Relaxed surfaces of BaRuIrB2 (I-4m2)

Miller indices refer to the conventional cell with roughly a = 4.0 Å, c = 11.5 Å. A slab's termination, or an adsorbate's site, needn't be the most stable one. Unless it was free, the lattice is the bulk crystal's, which may come from another functional.

A (001) slab with Ba beyond the crystal's formula (4 B, 3 Ba, 2 Ir and 2 Ru atoms), relaxed in r2SCAN:
11
Lattice="3.9972 0 0 0 3.9972 0 0 0 27.0529" pbc="T T F"
Ba 0 0 8.08
B 1.999 1.999 9.979
Ir 1.999 0 10.703
Ru 0 1.999 10.702
B 0 0 11.375
Ba 1.999 1.999 13.526
B 0 0 15.678
Ir 0 1.999 16.35
Ru 1.999 0 16.35
B 1.999 1.999 17.074
Ba 0 0 18.973

A (001) slab (8 B, 4 Ba, 4 Ir and 4 Ru atoms), relaxed in r2SCAN:
20
Lattice="5.6529 0 0 0 5.6529 0 0 0 27.0529" pbc="T T F"
Ba 0 0 8.228
B 2.826 0 10.112
B 0 2.826 10.112
Ru 1.42 1.42 10.712
Ir 4.235 1.418 10.721
Ir 1.418 4.235 10.721
Ru 4.233 4.233 10.712
B 0 0 11.363
B 2.826 2.826 11.369
Ba 2.826 0 13.526
Ba 0 2.826 13.526
B 0 0 15.689
B 2.826 2.826 15.684
Ir 1.418 1.418 16.332
Ru 4.233 1.42 16.341
Ru 1.42 4.233 16.341
Ir 4.235 4.235 16.332
B 2.826 0 16.94
B 0 2.826 16.94
Ba 0 0 18.825
